Relaxed point defects in AlO2Zn2N (P63mc)

Each is one defect in a periodic cell, named by the atoms that it adds and removes. Nearby atoms may have rearranged, and its site needn't be the most stable one. Unless it was free, the lattice is the bulk crystal's, which may come from another functional.

One interstitial Zn atom (Al18N18O36Zn37, charge +2), relaxed in r2SCAN:
109
Lattice="9.4781 0 0 4.7391 8.2083 0 0 0 15.5815" pbc="T T T"
Al 4.74 4.557 -0.001
Al 11.056 4.558 -0.001
Al 12.638 7.299 -0.001
O 6.407 1.877 1.787
O 9.388 1.878 1.787
O 7.899 4.463 1.789
O 4.742 4.555 1.84
O 11.053 4.555 1.839
O 12.636 7.303 1.839
O 3.158 1.804 1.87
O 6.331 7.3 1.869
O 9.461 7.3 1.87
Zn 1.437 0.984 2.4
Zn 4.879 0.986 2.399
Zn 7.895 6.226 2.427
Zn 7.897 0.896 2.612
Zn 3.157 3.661 2.59
Zn 6.304 3.657 2.61
Zn 9.491 3.657 2.61
Zn 4.72 6.372 2.587
Zn 11.071 6.372 2.587
Zn 3.162 0.016 3.878
O 1.588 0.922 4.462
O 4.737 0.919 4.464
O 7.901 0.923 4.529
O 3.16 3.696 4.513
O 6.317 3.665 4.529
O 9.485 3.664 4.528
O 4.712 6.382 4.51
O 7.9 6.409 4.472
O 11.091 6.381 4.51
Zn 6.354 1.858 5.341
Zn 9.453 1.857 5.339
Zn 7.905 4.535 5.342
Zn 4.744 4.577 5.352
Zn 11.06 4.578 5.353
Zn 12.642 7.315 5.352
Zn 3.159 2.039 5.456
Zn 6.148 7.206 5.457
Zn 9.665 7.216 5.457
N 6.312 1.833 7.31
N 9.481 1.834 7.31
N 4.733 4.575 7.331
N 7.897 4.578 7.311
N 11.061 4.575 7.332
N 12.635 7.304 7.331
N 3.157 1.839 7.361
N 6.314 7.306 7.363
N 9.481 7.307 7.363
Al 7.899 0.924 7.822
Al 6.317 3.663 7.822
Al 9.481 3.664 7.823
Al 1.572 0.93 7.85
Al 4.746 0.931 7.851
Al 3.16 3.677 7.866
Al 4.725 6.391 7.867
Al 7.9 6.391 7.851
Al 11.072 6.39 7.868
O 7.9 0.933 9.636
O 6.319 3.668 9.636
O 9.481 3.668 9.636
O 1.585 0.929 9.658
O 4.737 0.93 9.658
O 3.161 3.668 9.67
O 4.74 6.404 9.672
O 7.9 6.409 9.659
O 11.059 6.405 9.672
Zn 6.323 1.847 10.417
Zn 9.478 1.847 10.417
Zn 4.747 4.578 10.439
Zn 7.901 4.578 10.415
Zn 11.055 4.579 10.439
Zn 12.64 7.327 10.44
Zn 3.161 1.845 10.45
Zn 6.322 7.32 10.451
Zn 9.479 7.32 10.451
O 6.312 1.824 12.328
O 9.481 1.823 12.328
O 4.73 4.565 12.345
O 7.896 4.566 12.326
O 11.062 4.564 12.345
O 12.635 7.291 12.345
O 3.158 1.822 12.361
O 6.318 7.299 12.362
O 9.475 7.299 12.362
Zn 1.571 0.915 13.126
Zn 4.742 0.915 13.126
Zn 7.895 0.909 13.094
Zn 3.156 3.65 13.124
Zn 6.311 3.652 13.095
Zn 9.478 3.651 13.094
Zn 4.733 6.383 13.124
Zn 7.896 6.378 13.122
Zn 11.058 6.382 13.125
N 1.576 0.916 15.14
N 4.748 0.915 15.141
N 7.9 0.903 15.077
N 3.161 3.645 15.125
N 6.313 3.656 15.078
N 9.489 3.654 15.078
N 4.743 6.385 15.124
N 7.9 6.379 15.135
N 11.058 6.386 15.125
Al 6.345 1.84 15.531
Al 9.452 1.839 15.531
Al 7.9 4.532 15.533
Al 3.16 1.826 15.578
Al 6.315 7.292 15.58
Al 9.481 7.291 15.58

One interstitial Zn atom (Al18N18O36Zn37, charge +1, atomic moments summing to 0.7 μB), relaxed in r2SCAN:
109
Lattice="9.4781 0 0 4.7391 8.2083 0 0 0 15.5815" pbc="T T T"
Al 4.739 4.562 -0.002
Al 11.058 4.565 -0.001
O 3.158 1.857 1.816
O 6.374 1.86 1.799
O 9.421 1.863 1.799
O 7.899 4.495 1.801
O 4.741 4.562 1.833
O 11.056 4.562 1.833
O 6.291 7.282 1.814
O 9.503 7.28 1.815
O 12.637 7.306 1.831
Zn 1.485 0.964 2.448
Zn 4.83 0.965 2.448
Zn 7.895 6.28 2.452
Zn 7.897 0.902 2.61
Zn 3.159 3.664 2.596
Zn 6.304 3.658 2.61
Zn 9.492 3.659 2.612
Zn 4.723 6.381 2.596
Zn 11.072 6.381 2.596
Zn 3.159 0.007 3.903
O 1.558 0.931 4.538
O 4.761 0.93 4.538
O 7.9 0.92 4.531
O 3.159 3.698 4.521
O 6.317 3.659 4.532
O 9.482 3.659 4.533
O 4.705 6.375 4.521
O 7.898 6.366 4.537
O 11.094 6.373 4.521
Zn 4.746 4.569 5.346
Zn 11.055 4.569 5.349
Zn 12.64 7.316 5.347
Zn 6.358 1.856 5.352
Zn 9.444 1.856 5.352
Zn 7.901 4.527 5.353
Zn 3.164 2.022 5.451
Zn 6.159 7.211 5.451
Zn 9.645 7.215 5.452
N 6.319 1.833 7.331
N 9.478 1.834 7.331
N 4.735 4.573 7.335
N 7.897 4.568 7.332
N 11.062 4.571 7.336
N 12.636 7.301 7.336
N 3.158 1.839 7.375
N 6.314 7.302 7.375
N 9.483 7.303 7.375
Al 1.572 0.927 7.847
Al 4.748 0.928 7.848
Al 7.9 0.921 7.827
Al 6.317 3.66 7.827
Al 9.482 3.661 7.827
Al 7.901 6.385 7.847
Al 3.161 3.673 7.861
Al 4.728 6.389 7.862
Al 11.071 6.388 7.862
O 7.901 0.928 9.642
O 6.319 3.665 9.642
O 9.483 3.665 9.642
O 1.584 0.928 9.659
O 4.739 0.928 9.66
O 3.161 3.668 9.668
O 4.738 6.399 9.669
O 7.901 6.402 9.659
O 11.063 6.399 9.669
Zn 3.162 1.843 10.436
Zn 6.324 1.844 10.411
Zn 9.479 1.844 10.412
Zn 4.747 4.575 10.428
Zn 7.902 4.574 10.411
Zn 11.056 4.575 10.429
Zn 6.322 7.315 10.434
Zn 9.481 7.315 10.435
Zn 12.64 7.323 10.428
O 3.157 1.828 12.345
O 6.316 1.829 12.322
O 9.475 1.829 12.322
O 4.734 4.565 12.333
O 7.895 4.565 12.321
O 11.056 4.565 12.333
O 6.316 7.301 12.343
O 9.476 7.3 12.344
O 12.635 7.3 12.332
Zn 1.57 0.918 13.113
Zn 4.741 0.918 13.114
Zn 7.894 0.914 13.102
Zn 3.155 3.657 13.116
Zn 6.312 3.654 13.102
Zn 9.476 3.653 13.102
Zn 4.729 6.385 13.115
Zn 7.895 6.382 13.113
Zn 11.06 6.385 13.115
N 1.578 0.921 15.111
N 4.746 0.918 15.111
N 7.899 0.913 15.083
N 3.16 3.659 15.101
N 6.317 3.658 15.084
N 9.486 3.655 15.084
N 4.736 6.385 15.1
N 7.899 6.384 15.109
N 11.067 6.388 15.101
Al 6.334 1.838 15.547
Al 9.462 1.836 15.547
Al 7.901 4.546 15.548
Al 3.161 1.838 15.56
Al 6.309 7.295 15.558
Al 9.487 7.292 15.559
Al 12.64 7.301 15.579

One interstitial Al atom (Al19N18O36Zn36, charge +3), relaxed in r2SCAN:
109
Lattice="9.4781 0 0 4.7391 8.2083 0 0 0 15.5815" pbc="T T T"
Al 3.16 1.742 0.006
Al 4.739 4.51 0.005
Al 11.059 4.51 0.004
O 6.478 1.92 1.769
O 9.317 1.92 1.769
O 4.714 4.479 1.849
O 7.898 4.49 1.798
O 11.081 4.478 1.848
O 6.284 7.209 1.84
O 9.506 7.208 1.843
O 12.634 7.293 1.842
O 3.16 1.507 2.127
Zn 5.088 0.833 2.25
Zn 1.23 0.834 2.255
Zn 7.894 6.249 2.435
Zn 7.897 0.87 2.644
Zn 3.157 3.541 2.591
Zn 6.317 3.671 2.618
Zn 9.476 3.671 2.617
Zn 4.681 6.289 2.597
Zn 11.107 6.288 2.597
Al 3.162 0.426 3.725
O 7.897 6.933 4.292
O 1.648 0.987 4.397
O 4.675 0.986 4.4
O 7.901 0.957 4.548
O 6.323 3.717 4.535
O 9.48 3.716 4.533
O 3.161 3.752 4.506
O 4.731 6.434 4.514
O 11.068 6.431 4.513
Zn 6.322 1.874 5.331
Zn 9.484 1.873 5.329
Zn 7.903 4.442 5.399
Zn 4.749 4.643 5.369
Zn 11.056 4.641 5.37
Zn 6.202 7.289 5.418
Zn 9.6 7.288 5.418
Zn 12.639 7.334 5.368
Zn 3.167 2.204 5.569
N 6.308 1.852 7.3
N 9.488 1.854 7.3
N 4.733 4.593 7.339
N 7.895 4.598 7.324
N 11.064 4.589 7.34
N 6.316 7.327 7.338
N 9.48 7.33 7.338
N 12.634 7.326 7.337
N 3.157 1.861 7.41
Al 7.901 0.946 7.821
Al 6.306 3.675 7.84
Al 9.49 3.678 7.84
Al 7.901 6.421 7.846
Al 1.567 0.939 7.868
Al 4.752 0.942 7.867
Al 3.162 3.71 7.906
Al 4.73 6.415 7.859
Al 11.066 6.411 7.859
O 7.9 0.955 9.636
O 6.314 3.672 9.647
O 9.484 3.672 9.647
O 1.579 0.938 9.672
O 4.743 0.937 9.671
O 3.161 3.674 9.699
O 4.748 6.41 9.664
O 7.899 6.424 9.652
O 11.051 6.41 9.664
Zn 6.324 1.856 10.442
Zn 9.477 1.856 10.442
Zn 7.9 4.591 10.402
Zn 12.639 7.334 10.408
Zn 3.162 1.844 10.468
Zn 4.746 4.594 10.452
Zn 11.055 4.594 10.452
Zn 6.321 7.326 10.455
Zn 9.479 7.326 10.455
O 7.897 4.552 12.313
O 12.636 7.263 12.318
O 3.16 1.784 12.391
O 6.304 1.804 12.355
O 9.491 1.804 12.354
O 4.716 4.53 12.36
O 11.078 4.529 12.36
O 6.312 7.281 12.372
O 9.483 7.282 12.371
Zn 1.57 0.887 13.146
Zn 4.747 0.886 13.148
Zn 7.897 0.872 13.068
Zn 6.318 3.645 13.085
Zn 9.473 3.645 13.086
Zn 4.723 6.352 13.113
Zn 7.897 6.357 13.107
Zn 11.07 6.352 13.112
Zn 3.158 3.608 13.157
N 7.901 0.868 15.056
N 6.319 3.64 15.071
N 9.481 3.639 15.072
N 4.724 6.332 15.116
N 11.076 6.332 15.115
N 7.9 6.359 15.119
N 1.559 0.875 15.2
N 4.766 0.874 15.203
N 3.162 3.559 15.188
Al 6.373 1.833 15.509
Al 9.426 1.833 15.509
Al 7.899 4.522 15.534
Al 6.298 7.224 15.556
Al 9.498 7.222 15.557
Al 12.637 7.266 15.573

One interstitial Al atom (Al19N18O36Zn36, charge +2, atomic moments summing to 0.6 μB), relaxed in r2SCAN:
109
Lattice="9.4781 0 0 4.7391 8.2083 0 0 0 15.5815" pbc="T T T"
Al 3.16 1.735 0.041
Al 4.737 4.508 0.006
Al 11.062 4.507 0.006
O 6.477 1.915 1.758
O 9.319 1.915 1.758
O 4.716 4.478 1.841
O 7.9 4.49 1.788
O 11.081 4.478 1.842
O 6.279 7.197 1.817
O 9.516 7.195 1.818
O 12.636 7.288 1.831
O 3.161 1.519 2.105
Zn 1.219 0.82 2.296
Zn 5.098 0.818 2.294
Zn 7.896 6.252 2.449
Zn 7.898 0.869 2.649
Zn 3.16 3.544 2.604
Zn 6.321 3.667 2.623
Zn 9.476 3.667 2.623
Zn 4.688 6.29 2.604
Zn 11.108 6.289 2.604
Al 3.161 0.422 3.729
O 7.895 6.925 4.31
O 1.649 0.99 4.415
O 4.67 0.99 4.42
O 6.321 3.719 4.543
O 9.476 3.716 4.543
O 3.157 3.76 4.521
O 4.726 6.434 4.524
O 11.068 6.432 4.523
O 7.899 0.958 4.558
Zn 6.318 1.878 5.329
Zn 9.483 1.876 5.328
Zn 7.9 4.489 5.382
Zn 4.748 4.641 5.368
Zn 11.049 4.641 5.37
Zn 6.203 7.29 5.421
Zn 9.594 7.291 5.421
Zn 12.638 7.335 5.366
Zn 3.165 2.191 5.57
N 6.307 1.859 7.311
N 9.484 1.854 7.31
N 4.731 4.594 7.35
N 7.9 4.601 7.328
N 12.638 7.327 7.347
N 3.161 1.868 7.427
N 11.062 4.598 7.351
N 6.314 7.335 7.352
N 9.478 7.33 7.353
Al 7.897 0.949 7.82
Al 6.31 3.683 7.836
Al 9.491 3.678 7.837
Al 7.896 6.423 7.846
Al 1.569 0.948 7.868
Al 4.754 0.943 7.867
Al 3.158 3.714 7.906
Al 4.734 6.415 7.86
Al 11.066 6.419 7.86
O 7.9 0.957 9.638
O 6.313 3.674 9.647
O 9.485 3.674 9.647
O 1.579 0.94 9.675
O 4.743 0.94 9.674
O 3.16 3.68 9.702
O 4.748 6.411 9.667
O 7.899 6.425 9.656
O 11.05 6.411 9.667
Zn 6.324 1.858 10.434
Zn 9.477 1.858 10.435
Zn 4.746 4.595 10.449
Zn 7.9 4.592 10.394
Zn 11.054 4.595 10.449
Zn 9.479 7.328 10.45
Zn 12.639 7.336 10.399
Zn 3.162 1.849 10.459
Zn 6.32 7.329 10.45
O 6.304 1.802 12.345
O 9.492 1.802 12.345
O 7.898 4.548 12.304
O 12.637 7.261 12.308
O 3.16 1.785 12.379
O 4.716 4.527 12.354
O 11.079 4.526 12.354
O 6.313 7.281 12.364
O 9.483 7.281 12.363
Zn 1.575 0.887 13.148
Zn 4.743 0.887 13.149
Zn 7.897 0.87 13.063
Zn 6.319 3.642 13.083
Zn 9.474 3.642 13.084
Zn 11.07 6.35 13.108
Zn 4.723 6.351 13.109
Zn 7.898 6.353 13.103
Zn 3.158 3.604 13.161
N 7.902 0.863 15.044
N 6.318 3.636 15.062
N 9.483 3.636 15.064
N 4.725 6.329 15.1
N 11.076 6.328 15.1
N 7.901 6.353 15.101
N 1.561 0.873 15.184
N 4.764 0.873 15.187
N 3.163 3.553 15.179
Al 6.371 1.827 15.511
Al 9.428 1.827 15.51
Al 7.899 4.519 15.535
Al 6.3 7.222 15.55
Al 9.499 7.222 15.551
Al 12.638 7.261 15.571

O in place of one Zn atom (Al18N18O37Zn35, charge +2), loosely relaxed in r2SCAN:
108
Lattice="9.4781 0 0 4.7391 8.2083 0 0 0 15.5815" pbc="T T T"
Al 3.152 1.817 0.028
Al 6.315 1.819 0.021
Al 9.475 1.819 0.018
Al 4.737 4.555 0.017
Al 7.899 4.552 0.03
Al 11.05 4.551 0.027
Al 6.315 7.296 0.031
Al 9.476 7.291 0.025
Al 12.635 7.291 0.022
O 4.737 4.553 1.845
O 3.141 1.811 1.862
O 6.318 1.815 1.852
O 9.473 1.819 1.854
O 7.91 4.546 1.865
O 11.042 4.542 1.862
O 6.315 7.311 1.866
O 9.476 7.29 1.854
O 12.634 7.293 1.853
Zn 1.55 0.927 2.648
Zn 4.734 0.906 2.599
Zn 7.908 0.913 2.607
Zn 3.16 3.643 2.596
Zn 6.313 3.642 2.594
Zn 9.477 3.614 2.647
Zn 4.737 6.373 2.593
Zn 7.895 6.379 2.599
Zn 11.056 6.374 2.597
O 7.786 0.848 4.51
O 4.728 0.91 4.537
O 3.172 3.654 4.529
O 6.314 3.653 4.526
O 4.743 6.375 4.526
O 7.898 6.378 4.539
O 11.053 6.37 4.536
O 1.667 0.873 4.553
O 9.487 3.728 4.559
Zn 6.316 1.841 5.277
Zn 3.166 1.854 5.302
Zn 11.088 4.549 5.303
Zn 4.746 4.563 5.313
Zn 7.881 4.55 5.296
Zn 6.306 7.286 5.291
Zn 9.482 7.296 5.302
Zn 12.653 7.283 5.274
O 9.47 1.822 5.744
N 9.484 1.834 6.972
N 3.174 1.84 7.306
N 6.305 1.84 7.292
N 4.742 4.562 7.313
N 7.884 4.569 7.302
N 11.078 4.565 7.306
N 6.319 7.281 7.299
N 9.483 7.297 7.313
N 12.646 7.28 7.292
Al 1.777 0.802 7.84
Al 7.698 0.799 7.839
Al 4.743 0.911 7.806
Al 3.18 3.661 7.827
Al 6.31 3.661 7.821
Al 9.48 3.873 7.841
Al 4.746 6.371 7.82
Al 7.905 6.39 7.804
Al 11.061 6.389 7.807
O 1.554 0.933 9.588
O 4.747 0.924 9.624
O 7.931 0.932 9.587
O 9.483 3.617 9.588
O 3.166 3.653 9.639
O 6.332 3.657 9.635
O 4.753 6.393 9.634
O 7.91 6.392 9.621
O 11.072 6.387 9.624
Zn 3.173 1.844 10.443
Zn 6.318 1.852 10.444
Zn 4.75 4.569 10.443
Zn 7.897 4.578 10.445
Zn 11.08 4.564 10.443
Zn 6.332 7.289 10.445
Zn 9.493 7.305 10.435
Zn 12.661 7.284 10.444
Zn 9.484 1.829 10.46
O 3.149 1.811 12.335
O 6.319 1.812 12.336
O 9.474 1.815 12.343
O 11.048 4.547 12.335
O 4.734 4.55 12.343
O 7.9 4.552 12.337
O 6.319 7.291 12.337
O 9.474 7.286 12.335
O 12.634 7.291 12.336
Zn 4.733 0.898 13.138
Zn 7.892 0.899 13.149
Zn 3.152 3.636 13.144
Zn 6.317 3.638 13.14
Zn 4.737 6.375 13.14
Zn 11.051 6.372 13.14
Zn 1.577 0.897 13.152
Zn 9.472 3.642 13.152
Zn 7.896 6.374 13.151
N 1.576 0.909 15.123
N 4.735 0.909 15.118
N 7.896 0.908 15.122
N 3.157 3.644 15.123
N 6.32 3.645 15.12
N 9.476 3.642 15.122
N 4.739 6.382 15.12
N 7.895 6.38 15.129
N 11.057 6.378 15.12

O in place of one Zn atom (Al18N18O37Zn35, charge -2), relaxed in r2SCAN:
108
Lattice="9.4781 0 0 4.7391 8.2083 0 0 0 15.5815" pbc="T T T"
Al 3.188 1.83 0.018
Al 6.334 1.835 0.004
Al 4.762 4.568 0.026
Al 7.919 4.571 0.014
Al 11.083 4.573 0.018
Al 6.344 7.301 0.014
Al 9.503 7.306 0.04
Al 12.659 7.294 0.004
O 3.21 1.834 1.823
O 9.522 1.845 1.783
O 6.319 1.858 1.799
O 4.765 4.57 1.841
O 7.909 4.578 1.821
O 11.097 4.591 1.823
O 6.343 7.29 1.821
O 12.672 7.269 1.799
O 9.51 7.311 1.857
Zn 1.604 0.931 2.629
Zn 7.971 0.947 2.552
Zn 3.171 3.648 2.633
Zn 6.351 3.649 2.644
Zn 9.51 3.657 2.628
Zn 4.762 6.404 2.645
Zn 4.799 0.931 2.703
Zn 7.922 6.395 2.669
Zn 11.107 6.419 2.701
O 7.463 0.659 4.276
O 1.699 0.845 4.466
O 3.183 3.658 4.542
O 9.49 3.769 4.465
O 4.696 0.939 4.601
O 6.316 3.648 4.55
O 11.061 6.329 4.598
O 4.738 6.375 4.55
O 7.88 6.368 4.576
Zn 3.08 1.825 5.325
Zn 6.41 1.811 5.344
Zn 7.958 4.486 5.319
Zn 11.022 4.49 5.325
Zn 4.749 4.561 5.331
Zn 9.489 7.3 5.306
Zn 6.288 7.369 5.32
Zn 12.673 7.379 5.341
O 8.858 1.48 6.275
N 3.155 1.824 7.338
N 7.889 4.55 7.336
N 4.734 4.556 7.335
N 11.056 4.559 7.339
N 6.306 7.288 7.335
N 9.461 7.286 7.335
N 6.265 1.828 7.354
N 12.617 7.254 7.352
N 9.53 1.854 7.602
Al 7.878 0.905 7.713
Al 1.619 0.887 7.822
Al 4.722 0.906 7.799
Al 3.152 3.645 7.798
Al 6.31 3.637 7.803
Al 9.479 3.694 7.827
Al 4.724 6.382 7.802
Al 7.884 6.374 7.787
Al 11.048 6.377 7.797
O 4.717 0.9 9.645
O 7.845 0.883 9.623
O 6.316 3.647 9.646
O 3.164 3.655 9.639
O 4.737 6.385 9.644
O 7.887 6.378 9.632
O 11.038 6.374 9.643
O 1.604 0.904 9.664
O 9.484 3.675 9.668
Zn 9.44 1.803 10.319
Zn 3.163 1.838 10.4
Zn 6.304 1.811 10.383
Zn 4.742 4.565 10.391
Zn 7.891 4.563 10.396
Zn 11.069 4.563 10.402
Zn 6.317 7.292 10.395
Zn 9.464 7.288 10.388
Zn 12.621 7.294 10.383
O 3.172 1.833 12.322
O 6.323 1.828 12.315
O 9.485 1.824 12.272
O 4.752 4.564 12.313
O 7.908 4.567 12.319
O 11.073 4.563 12.324
O 6.333 7.297 12.318
O 9.487 7.297 12.311
O 12.648 7.293 12.315
Zn 1.582 0.92 13.097
Zn 4.747 0.908 13.112
Zn 7.912 0.916 13.096
Zn 9.488 3.639 13.097
Zn 3.176 3.655 13.116
Zn 6.328 3.651 13.11
Zn 4.751 6.386 13.11
Zn 7.914 6.39 13.117
Zn 11.063 6.389 13.113
N 1.609 0.919 15.083
N 4.763 0.915 15.09
N 7.921 0.919 15.084
N 3.185 3.658 15.097
N 6.341 3.662 15.088
N 9.503 3.663 15.083
N 4.767 6.39 15.088
N 7.929 6.396 15.098
N 11.075 6.395 15.09
Al 9.506 1.834 15.565

O in place of one Zn atom (Al18N18O37Zn35, charge +1, atomic moments summing to 2.6 μB), loosely relaxed in r2SCAN:
108
Lattice="9.4781 0 0 4.7391 8.2083 0 0 0 15.5815" pbc="T T T"
Al 3.159 1.819 0.015
Al 6.314 1.823 0.014
Al 9.474 1.822 0.007
Al 4.737 4.56 0.016
Al 7.895 4.556 0.018
Al 11.059 4.557 0.017
Al 6.321 7.291 0.018
Al 9.475 7.294 0.025
Al 12.633 7.284 0.015
O 3.159 1.822 1.842
O 6.302 1.824 1.84
O 9.468 1.811 1.837
O 4.736 4.556 1.848
O 7.894 4.554 1.844
O 11.056 4.552 1.843
O 6.316 7.287 1.843
O 12.631 7.276 1.84
O 9.476 7.291 1.859
Zn 1.565 0.919 2.601
Zn 4.733 0.912 2.618
Zn 7.9 0.91 2.578
Zn 3.157 3.644 2.604
Zn 6.32 3.645 2.604
Zn 9.478 3.622 2.61
Zn 4.739 6.384 2.604
Zn 7.892 6.375 2.623
Zn 11.057 6.372 2.62
O 7.697 0.794 4.447
O 1.732 0.823 4.474
O 3.166 3.648 4.538
O 6.312 3.643 4.539
O 9.478 3.79 4.487
O 4.736 6.379 4.539
O 4.732 0.919 4.556
O 7.889 6.373 4.554
O 11.06 6.367 4.556
Zn 3.125 1.828 5.309
Zn 6.338 1.827 5.307
Zn 7.91 4.531 5.305
Zn 11.044 4.521 5.308
Zn 4.74 4.559 5.317
Zn 6.306 7.312 5.305
Zn 9.469 7.285 5.303
Zn 12.648 7.304 5.305
O 9.472 1.812 6.008
N 3.17 1.834 7.311
N 6.319 1.834 7.31
N 9.495 1.839 7.319
N 4.742 4.56 7.314
N 7.892 4.564 7.312
N 11.073 4.564 7.312
N 6.318 7.289 7.312
N 9.482 7.298 7.311
N 12.648 7.291 7.31
Al 4.746 0.911 7.803
Al 3.173 3.657 7.813
Al 6.316 3.659 7.811
Al 4.746 6.375 7.81
Al 7.904 6.388 7.798
Al 11.062 6.389 7.801
Al 1.721 0.834 7.854
Al 7.771 0.837 7.857
Al 9.481 3.811 7.852
O 1.569 0.926 9.629
O 4.749 0.922 9.625
O 7.923 0.926 9.63
O 3.162 3.649 9.631
O 9.485 3.633 9.628
O 6.331 3.651 9.629
O 4.748 6.394 9.629
O 7.906 6.39 9.621
O 11.071 6.389 9.624
Zn 3.18 1.837 10.426
Zn 6.317 1.842 10.429
Zn 4.747 4.565 10.405
Zn 7.894 4.576 10.422
Zn 11.079 4.573 10.424
Zn 6.33 7.286 10.424
Zn 9.488 7.302 10.403
Zn 12.652 7.286 10.429
Zn 9.488 1.831 10.464
O 3.157 1.818 12.326
O 6.319 1.819 12.329
O 4.737 4.556 12.313
O 7.898 4.558 12.323
O 11.054 4.557 12.324
O 6.319 7.293 12.325
O 9.477 7.292 12.31
O 12.636 7.294 12.328
O 9.476 1.82 12.352
Zn 1.584 0.901 13.133
Zn 4.736 0.899 13.125
Zn 7.889 0.902 13.136
Zn 3.159 3.645 13.123
Zn 6.313 3.648 13.123
Zn 9.474 3.654 13.133
Zn 4.738 6.374 13.123
Zn 7.902 6.382 13.126
Zn 11.049 6.382 13.125
N 1.578 0.91 15.115
N 4.74 0.91 15.108
N 7.896 0.906 15.118
N 3.162 3.645 15.107
N 6.316 3.648 15.107
N 9.48 3.648 15.113
N 4.742 6.384 15.107
N 7.902 6.38 15.111
N 11.052 6.382 15.109

O in place of one Zn atom (Al18N18O37Zn35, charge -1, atomic moments summing to 0.7 μB), loosely relaxed in r2SCAN:
108
Lattice="9.4781 0 0 4.7391 8.2083 0 0 0 15.5815" pbc="T T T"
Al 3.165 1.823 0.022
Al 6.325 1.829 0.011
Al 9.486 1.834 0.002
Al 4.743 4.568 0.019
Al 7.903 4.562 0.02
Al 11.067 4.564 0.021
Al 6.331 7.3 0.019
Al 9.482 7.304 0.031
Al 12.64 7.29 0.011
O 3.171 1.824 1.832
O 6.305 1.837 1.815
O 9.486 1.828 1.804
O 4.742 4.564 1.838
O 7.9 4.568 1.832
O 11.059 4.566 1.832
O 6.324 7.296 1.831
O 12.64 7.273 1.815
O 9.481 7.299 1.852
Zn 7.926 0.925 2.598
Zn 3.151 3.645 2.621
Zn 6.33 3.645 2.618
Zn 4.743 6.398 2.624
Zn 1.562 0.928 2.659
Zn 4.752 0.92 2.661
Zn 9.479 3.622 2.664
Zn 7.895 6.385 2.661
Zn 11.068 6.388 2.662
O 7.647 0.754 4.406
O 1.663 0.879 4.508
O 3.169 3.662 4.538
O 6.298 3.652 4.533
O 9.46 3.727 4.516
O 4.736 6.373 4.538
O 4.703 0.919 4.568
O 11.036 6.337 4.569
O 7.86 6.374 4.573
Zn 3.096 1.828 5.31
Zn 6.353 1.815 5.286
Zn 7.922 4.51 5.305
Zn 11.008 4.487 5.311
Zn 4.739 4.565 5.317
Zn 9.464 7.29 5.299
Zn 12.635 7.31 5.296
Zn 6.275 7.377 5.312
O 8.977 1.383 6.522
N 3.208 1.84 7.328
N 6.269 1.833 7.312
N 4.747 4.566 7.321
N 7.881 4.557 7.329
N 11.079 4.565 7.33
N 12.601 7.218 7.321
N 6.31 7.294 7.335
N 9.464 7.286 7.327
N 9.769 1.983 7.463
Al 7.733 0.802 7.71
Al 1.75 0.857 7.85
Al 4.74 0.905 7.794
Al 6.309 3.643 7.796
Al 3.178 3.658 7.797
Al 9.487 3.806 7.847
Al 4.73 6.382 7.796
Al 7.884 6.378 7.788
Al 11.039 6.364 7.799
O 7.944 0.93 9.524
O 4.765 0.904 9.632
O 6.326 3.64 9.631
O 3.171 3.654 9.633
O 4.741 6.395 9.633
O 7.899 6.38 9.626
O 11.059 6.394 9.637
O 1.637 0.908 9.663
O 9.491 3.68 9.659
Zn 3.215 1.845 10.416
Zn 6.356 1.813 10.38
Zn 9.507 1.828 10.367
Zn 4.752 4.568 10.39
Zn 7.889 4.568 10.407
Zn 11.091 4.579 10.413
Zn 6.326 7.284 10.405
Zn 9.474 7.292 10.396
Zn 12.643 7.323 10.377
O 3.178 1.833 12.324
O 6.339 1.823 12.295
O 9.491 1.827 12.284
O 4.75 4.566 12.305
O 7.904 4.564 12.317
O 11.072 4.567 12.322
O 6.328 7.298 12.316
O 9.484 7.3 12.31
O 12.646 7.31 12.293
Zn 1.59 0.918 13.108
Zn 4.757 0.913 13.113
Zn 7.917 0.919 13.111
Zn 6.323 3.646 13.11
Zn 9.487 3.648 13.108
Zn 3.174 3.657 13.119
Zn 4.742 6.389 13.11
Zn 7.909 6.388 13.12
Zn 11.067 6.395 13.112
N 1.586 0.917 15.088
N 4.749 0.918 15.093
N 7.909 0.912 15.09
N 3.171 3.65 15.098
N 6.322 3.655 15.09
N 9.488 3.66 15.087
N 4.751 6.393 15.089
N 7.912 6.388 15.099
N 11.057 6.39 15.093
